Relaxed structures: amorphous In69Sn20Ga11 oxide

A learned potential made each cell by melting and quenching, and DFT then relaxed it at 0 K.

A cell of the glass, with its volume free (Ga4In26O61Sn8), relaxed in r2SCAN+rVV10:
99
Lattice="10.8788 0 0 0 10.8788 0 0 0 10.8788" pbc="T T T"
O 10.058 2.51 0.195
O 1.371 4.628 0.217
In 1.904 8.918 0.236
O 5.315 0.475 0.254
Sn 6.242 4.34 0.264
O 4.641 3.139 0.499
O 0.138 10.271 0.578
O 8.827 8.752 0.677
O 2.244 1.962 0.783
O 9.172 5.549 0.922
In 3.23 4.673 1.157
O 5.756 8.38 1.184
In 8.387 1.664 1.469
In 7.707 7.189 1.473
O 0.662 7.853 1.538
In 10.659 4.222 1.558
O 3.194 9.919 1.64
O 3.238 6.701 1.719
O 6.965 3.264 1.794
Sn 5.254 10.294 1.919
Sn 10.147 9.108 2.269
O 7.084 0.213 2.379
O 6.359 5.893 2.534
In 2.385 0.757 2.595
O 9.375 3.146 2.847
O 9.656 0.093 2.973
In 4.813 7.321 2.952
O 4.437 1.011 3.09
O 3.424 4.024 3.091
O 8.625 8.039 3.146
O 0.876 5.032 3.243
In 1.603 6.994 3.18
O 1.102 2.207 3.309
In 7.77 4.46 3.348
O 5.443 9.256 3.66
Ga 7.943 10.743 3.941
In 4.786 2.854 4.093
O 0.182 8.466 4.068
Ga 1.847 3.709 4.218
In 10.203 1.853 4.319
O 3.233 7.53 4.342
O 2.4 10.545 4.412
O 8.191 1.525 4.785
O 6.471 3.856 4.874
O 8.718 5.465 4.959
In 4.391 10.491 4.961
In 9.021 7.684 5.206
O 8.182 9.699 5.369
O 3.072 3.017 5.454
In 1.015 9.656 5.589
O 5.335 1.347 5.677
O 0.393 3.326 5.745
O 10.744 0.583 5.991
O 6.989 7.51 6.031
O 4.423 5.502 6.18
O 0.175 6.283 6.171
In 3.755 7.389 6.317
In 7.106 2.351 6.379
In 6.561 5.482 6.397
Sn 9.835 4.76 6.566
O 4.734 9.263 6.645
O 10.312 8.7 6.763
Ga 0.973 1.818 6.894
In 9.095 10.477 7.04
O 2.462 0.729 7.085
In 4.026 2.223 7.132
O 2.124 8.523 7.06
O 8.979 3.065 7.173
O 5.727 3.605 7.557
O 8.298 5.704 7.625
Ga 6.442 8.393 7.583
Sn 0.654 7.302 7.845
O 7.642 0.955 7.861
O 2.249 5.881 8.232
O 5.447 6.86 8.188
In 4.313 5.055 8.306
In 3.481 9.937 8.333
O 8.112 9.171 8.521
O 0.522 2.569 8.596
O 4.742 1.002 8.687
O 10.584 5.325 8.674
O 10.283 0.245 8.817
O 3.14 3.272 8.925
In 8.999 2.161 9.121
O 5.569 9.252 9.066
Sn 1.385 4.317 9.152
In 6.558 0.092 9.454
O 0.162 8.223 9.536
In 8.701 5.501 9.677
O 3.157 8.254 9.673
O 2.443 0.076 9.865
O 7.642 3.635 9.883
Sn 9.567 9.599 9.957
In 5.03 7.528 10.253
In 0.706 1.163 10.411
Sn 3.797 1.601 10.402
O 4.536 5.435 10.421
O 8.286 0.53 10.544
O 6.942 6.258 10.589

A cell of the glass, with its volume free (Ga4In26O59Sn7), relaxed in r2SCAN+rVV10:
96
Lattice="10.8127 0 0 0 10.8127 0 0 0 10.8127" pbc="T T T"
O 9.121 2.343 0.311
In 4.243 9.041 0.407
In 2.085 5.181 0.716
Sn 4.039 1.81 0.85
Ga 5.584 4.698 0.969
O 6.21 8.667 1.033
O 0.391 0.92 1.064
O 8.903 9.505 1.057
O 7.52 4.402 1.197
In 9.275 5.841 1.253
O 2.792 7.133 1.352
In 1.292 8.535 1.522
In 7.087 10.669 1.711
O 2.897 9.873 1.834
O 5.01 3.243 2.039
O 5.084 6.093 2.05
O 5.068 0.501 2.219
O 10.802 7.065 2.235
In 8.749 2.95 2.289
O 2.693 2.102 2.367
O 10.122 4.383 2.558
O 2.047 4.964 2.78
In 1.245 0.717 2.922
O 8.293 6.793 2.919
In 6.354 7.517 2.88
O 7.607 1.459 3.003
In 9.353 8.602 3.038
Sn 3.489 6.535 3.234
O 0.352 9.641 3.209
Ga 4.069 10.108 3.395
O 7.441 9.43 3.493
O 4.464 8.296 3.593
In 5.708 2.122 3.783
Sn 2.522 3.386 3.985
In 0.098 5.674 4.069
O 0.858 2.22 4.35
O 2.57 10.519 4.491
O 6.18 6.206 4.559
O 1.925 7.077 4.631
O 3.733 5.105 4.664
O 5.269 0.101 4.796
O 3.974 2.461 4.948
O 9.919 7.837 5.033
In 1.191 8.998 5.089
O 6.689 3.192 5.335
In 8.039 6.54 5.287
O 9.394 4.995 5.378
In 7.085 10.189 5.432
O 1.311 4.398 5.517
In 5.402 4.769 5.9
In 3.66 0.624 6.191
O 8.963 10.538 6.211
Ga 0.674 2.706 6.29
O 7.214 8.264 6.315
In 2.598 5.865 6.399
O 9.731 2.256 6.626
In 8.278 3.679 6.632
O 1.953 1.56 6.944
O 4.573 6.765 7.032
O 7.081 5.379 7.091
In 9.47 8.641 7.076
O 0.697 9.203 7.062
O 3.592 9.446 7.091
O 3.837 4.441 7.519
Sn 5.393 8.516 7.517
O 6.224 10.344 7.554
O 4.539 1.665 7.814
Sn 9.132 0.779 7.905
O 9.449 6.759 7.862
O 0.879 3.584 8.232
O 1.788 6.552 8.205
O 7.523 1.903 8.349
In 2.89 2.777 8.414
In 2.127 8.672 8.494
In 0.037 5.411 8.627
O 8.869 4.393 8.847
Sn 7.764 6.158 8.865
O 9.015 9.697 8.925
In 4.401 5.894 9.021
O 6.654 7.871 8.995
Sn 5.78 0.802 9.088
O 10.679 1.022 9.097
O 3.995 8.029 9.414
O 6.262 5.141 9.832
In 7.57 3.252 10.095
O 4.175 0.166 10.322
O 1.054 8.961 10.304
O 5.66 2.363 10.421
In 0.314 2.587 10.443
Ga 7.671 8.819 10.373
O 7.026 10.666 10.389
O 2.481 2.603 10.475
O 8.56 7.053 10.533
In 10.327 10.376 10.558
O 3.899 4.846 10.713
O 0.226 4.896 10.716

A cell of the glass, with its volume free (Ga4In26O61Sn8), relaxed in r2SCAN+rVV10:
99
Lattice="10.8447 0 0 0 10.8447 0 0 0 10.8447" pbc="T T T"
O 1.01 3.988 0.123
O 9.965 9.05 0.19
O 4.892 9.614 0.199
O 6.619 4.431 0.337
O 9.357 5.553 0.462
In 2.373 5.68 0.489
O 1.889 9.449 0.458
O 0.084 1.16 0.565
O 4.188 6.977 0.579
O 5.574 1.529 0.808
O 7.679 10.022 1.068
Sn 1.956 0.469 1.255
In 10.465 7.263 1.314
In 9.841 3.572 1.365
In 5.408 5.597 1.583
In 3.327 8.613 1.629
In 9.629 10.696 1.685
O 3.56 4.54 1.84
Ga 7.557 8.213 1.802
O 8.625 1.926 1.974
O 2.641 2.175 1.982
In 5.863 10.634 1.963
In 4.824 2.683 2.349
O 1.517 7.152 2.253
O 6.976 6.59 2.442
O 3.747 10.598 2.471
O 0.416 4.513 2.637
O 9.202 8.215 2.707
O 0.758 10.601 2.723
Sn 2.162 3.631 3.238
O 5.876 4.336 3.273
O 6.533 9.086 3.312
O 6.096 1.27 3.517
O 3.642 7.865 3.542
O 8.808 4.025 3.636
O 9.218 0.141 3.808
Sn 8.054 1.897 3.889
In 7.53 5.629 4.169
O 3.815 2.847 4.275
Sn 1.87 7.036 4.27
Ga 10.479 4.422 4.419
O 2.672 5.212 4.425
Ga 5.157 8.434 4.423
O 0.816 2.782 4.513
Sn 0.493 0.122 4.639
In 8.656 9.009 4.62
O 0.068 6.27 4.778
In 4.239 0.823 4.864
In 4.698 4.849 4.945
O 5.665 6.853 5.151
O 10.725 9.137 5.307
O 2.378 10.839 5.346
O 8.372 7.065 5.63
O 4.866 9.728 5.671
O 8.034 1.975 5.788
O 6.826 4.788 5.977
O 2.45 7.506 6.144
O 10.674 1.008 6.271
O 10.114 4.218 6.268
O 8.081 9.975 6.341
O 5.344 1.523 6.469
In 0.88 2.747 6.674
In 10.174 6.698 6.764
O 4.332 5.135 6.941
In 8.257 3.617 6.966
In 6.703 6.794 7.013
In 2.915 9.469 6.999
In 6.301 10.627 7.212
In 10.038 10.101 7.252
O 2.748 2.883 7.453
In 4.915 3.191 7.603
O 0.893 5.698 7.76
Sn 2.826 6.106 7.783
O 1.206 9.959 8.064
O 9.868 8.199 8.249
O 4.366 10.31 8.241
O 6.676 8.675 8.264
O 6.883 3.432 8.421
O 8.905 5.466 8.45
O 3.301 7.839 8.619
O 0.297 2.797 8.713
O 6.056 6.167 8.895
O 9.365 0.163 9.039
O 6.648 0.448 9.366
O 4.613 2.507 9.524
In 10.723 4.949 9.471
O 3.064 5 9.466
In 2.426 2.951 9.565
In 5.139 7.995 9.641
In 0.751 8.754 9.631
Ga 10.17 1.624 9.758
In 8.116 9.444 9.765
Sn 4.609 0.497 9.901
Sn 7.661 5.71 10.049
In 6.908 2.464 10.24
O 2.678 0.983 10.306
O 8.979 2.949 10.333
O 0.819 6.79 10.42
O 7.328 7.619 10.815

A cell of the glass, with its volume free (Ga4In26O61Sn8), relaxed in r2SCAN+rVV10:
99
Lattice="10.9162 0 0 0 10.9162 0 0 0 10.9162" pbc="T T T"
In 1.381 2.767 0.023
Sn 4.199 7.916 0.238
O 0.052 9.84 0.153
O 7.845 0.12 0.277
O 5.045 3.921 0.277
O 3.018 6.216 0.258
O 10.501 7.1 0.284
O 2.805 1.368 0.694
O 3.017 9.395 0.835
O 10.733 1.858 1.077
In 0.954 5.813 1.061
Ga 8.377 4.931 1.382
O 5.306 1.208 1.479
O 8.238 8.551 1.606
O 5.785 9.474 1.648
O 2.108 4.123 1.803
In 4.134 5.022 1.847
In 10.417 8.579 1.879
O 4.873 7.001 1.961
Sn 6.918 0.222 2.069
O 10.077 4.885 2.233
O 7.86 3.331 2.262
In 3.851 10.685 2.268
O 1.166 7.295 2.516
In 9.669 2.413 2.648
O 7.342 5.835 2.634
Sn 6.673 7.755 2.569
O 8.519 0.692 3.15
O 4.998 3.766 3.246
O 0.134 9.984 3.327
O 3.082 1.174 3.642
O 3.387 9.138 3.736
Ga 2.368 7.593 3.837
O 9.638 7.573 3.805
In 1.909 4.008 3.864
Sn 6.84 4.198 3.876
Ga 9.878 5.815 3.873
O 3.15 5.872 3.922
O 5.814 0.083 4.003
O 0.286 2.503 4.075
In 1.231 0.557 4.199
O 6.52 8.044 4.459
In 4.73 1.99 4.699
O 6.759 2.503 4.904
O 0.401 5.122 4.9
O 8.646 4.78 4.959
In 7.799 0.677 5.146
In 10.49 8.974 5.141
In 4.981 9.161 5.084
O 3.281 3.485 5.334
O 6.122 5.177 5.512
O 1.56 7.803 5.553
O 8.581 9.768 5.735
In 4.117 5.532 5.796
In 10.314 3.444 5.927
O 0.831 10.529 5.947
O 9.271 1.757 6.37
O 4.27 7.497 6.457
Ga 7.661 5.442 6.571
O 4.091 10.066 6.72
In 0.588 6.326 6.757
O 4.29 1.786 6.912
O 0.989 2.39 6.893
O 6.774 0.693 6.957
O 10.188 8.049 7.064
O 2.442 5.007 7.175
O 7.386 7.14 7.236
Sn 2.79 2.987 7.335
O 10.048 4.985 7.37
In 2.601 8.654 7.355
In 0.125 0.564 7.617
Sn 8.389 8.98 7.558
O 7.629 4.145 7.916
Sn 5.181 0.252 7.983
In 7.945 1.931 8.094
In 5.551 7.493 8.258
O 4.874 5.467 8.464
O 1.419 7.015 8.548
O 6.49 9.489 8.494
O 1.29 9.748 8.547
O 9.224 10.811 8.472
In 2.83 5.538 9.205
O 3.757 8.177 9.185
O 6.032 2.141 9.286
In 9.657 4.489 9.328
O 3.068 3.229 9.36
O 8.822 8.248 9.371
O 0.822 1.251 9.532
In 6.272 4.359 9.536
In 10.889 8.272 9.496
O 4.083 0.286 9.613
O 9.202 2.496 9.594
O 0.685 4.596 10.192
In 2.06 10.613 10.323
O 6.038 7.469 10.444
In 9.803 0.656 10.517
O 8.055 5.072 10.545
In 7.408 9.047 10.603
Sn 4.533 2.014 10.683
